Relaxed surfaces of Ag3BaTe3 (P63/m)

Miller indices refer to the conventional cell with roughly a = 10.9 Å, c = 4.8 Å. A slab's termination, or an adsorbate's site, needn't be the most stable one. Unless it was free, the lattice is the bulk crystal's, which may come from another functional.

A (10-10) slab (6 Ag, 2 Ba and 6 Te atoms), relaxed in r2SCAN with the first 5 atoms held:
14
Lattice="4.7449 0 0 0 10.8266 0 0 0 23.327" pbc="T T F"
Te 1.186 8.13 11.63
Ba 3.559 5.413 11.966
Ag 1.186 2.514 12.271
Te 3.559 1.068 12.57
Ag 3.559 9.112 12.733
Te 3.559 7.432 8.154
Ag 3.559 4.781 8.744
Ag 1.186 6.555 9.206
Te 1.186 3.655 9.725
Ag 1.186 7.169 14.441
Ag 3.559 3.058 14.464
Te 1.186 4.37 14.74
Ba 1.186 10.751 14.803
Te 3.559 8.32 15.476

A (10-10) slab (6 Ag, 2 Ba and 6 Te atoms), relaxed in r2SCAN with the first 5 atoms held:
14
Lattice="4.7449 0 0 0 10.8266 0 0 0 23.327" pbc="T T F"
Te 3.559 7.432 6.904
Ag 3.559 4.781 7.494
Ag 1.186 6.555 7.956
Te 1.186 3.655 8.475
Te 1.186 8.13 10.38
Ba 3.559 5.58 10.778
Te 3.559 1.04 10.963
Ag 1.186 2.716 11.074
Ag 3.559 9.089 11.426
Ag 3.559 2.99 12.916
Ag 1.186 7.112 13.25
Ba 1.186 10.777 13.329
Te 1.186 4.293 13.543
Te 3.559 8.354 14.164

A (10-10) slab with CO added as an adsorbate (12 Ag, 4 Ba, 1 C, 1 O and 12 Te atoms), relaxed in r2SCAN with the first 20 atoms held:
30
Lattice="9.4898 0 0 0 10.8266 0 0 0 23.327" pbc="T T F"
Te 3.559 8.32 6.601
Te 8.304 8.32 6.601
Te 1.186 4.37 7.337
Te 5.931 4.37 7.337
Ba 1.186 10.751 7.274
Ba 5.931 10.751 7.274
Ag 3.559 3.058 7.613
Ag 8.304 3.058 7.613
Ag 1.186 7.169 7.636
Ag 5.931 7.169 7.636
Ag 3.559 9.112 9.344
Ag 8.304 9.112 9.344
Te 3.559 1.068 9.507
Te 8.304 1.068 9.507
Ag 1.186 2.514 9.806
Ag 5.931 2.514 9.806
Ba 3.559 5.413 10.111
Ba 8.304 5.413 10.111
Te 1.186 8.13 10.447
Te 5.931 8.13 10.447
Te 5.941 3.765 12.254
Te 1.197 3.895 12.436
Ag 5.933 6.637 12.735
Ag 1.189 6.605 12.897
Ag 3.604 4.919 13.474
Ag 8.272 4.918 13.47
C 1.2 8.204 14.306
O 1.209 9.211 14.814
Te 4.549 6.771 15.241
Te 7.324 6.77 15.235

A (10-10) slab with CO added as an adsorbate (12 Ag, 4 Ba, 1 C, 1 O and 12 Te atoms), relaxed in r2SCAN with the first 20 atoms held:
30
Lattice="9.4898 0 0 0 10.8266 0 0 0 23.327" pbc="T T F"
Te 3.559 8.32 6.601
Te 8.304 8.32 6.601
Te 1.186 4.37 7.337
Te 5.931 4.37 7.337
Ba 1.186 10.751 7.274
Ba 5.931 10.751 7.274
Ag 3.559 3.058 7.613
Ag 8.304 3.058 7.613
Ag 1.186 7.169 7.636
Ag 5.931 7.169 7.636
Ag 3.559 9.112 9.344
Ag 8.304 9.112 9.344
Te 3.559 1.068 9.507
Te 8.304 1.068 9.507
Ag 1.186 2.514 9.806
Ag 5.931 2.514 9.806
Ba 3.559 5.413 10.111
Ba 8.304 5.413 10.111
Te 1.186 8.13 10.447
Te 5.931 8.13 10.447
Te 1.481 3.721 12.349
Te 6.031 3.767 12.284
Ag 1.306 6.568 12.712
Te 4.619 7.847 12.998
Ag 8.49 4.225 13.369
Ag 3.864 5.176 13.543
Ag 6.802 6.426 13.709
Te 9.216 6.377 14.892
C 3.481 4.645 15.59
O 3.204 4.268 16.615

A (10-10) slab (12 Ag, 4 Ba and 12 Te atoms), relaxed in r2SCAN with the first 20 atoms held:
28
Lattice="9.4898 0 0 0 10.8266 0 0 0 23.327" pbc="T T F"
Te 3.559 8.32 6.601
Te 8.304 8.32 6.601
Te 1.186 4.37 7.337
Te 5.931 4.37 7.337
Ba 1.186 10.751 7.274
Ba 5.931 10.751 7.274
Ag 3.559 3.058 7.613
Ag 8.304 3.058 7.613
Ag 1.186 7.169 7.636
Ag 5.931 7.169 7.636
Ag 3.559 9.112 9.344
Ag 8.304 9.112 9.344
Te 3.559 1.068 9.507
Te 8.304 1.068 9.507
Ag 1.186 2.514 9.806
Ag 5.931 2.514 9.806
Ba 3.559 5.413 10.111
Ba 8.304 5.413 10.111
Te 1.186 8.13 10.447
Te 5.931 8.13 10.447
Te 5.932 3.738 12.256
Te 1.19 3.71 12.501
Ag 1.183 6.415 12.554
Ag 5.931 6.583 12.696
Ag 3.562 4.889 13.472
Ag 8.301 4.883 13.469
Te 4.547 6.763 15.199
Te 7.318 6.764 15.19
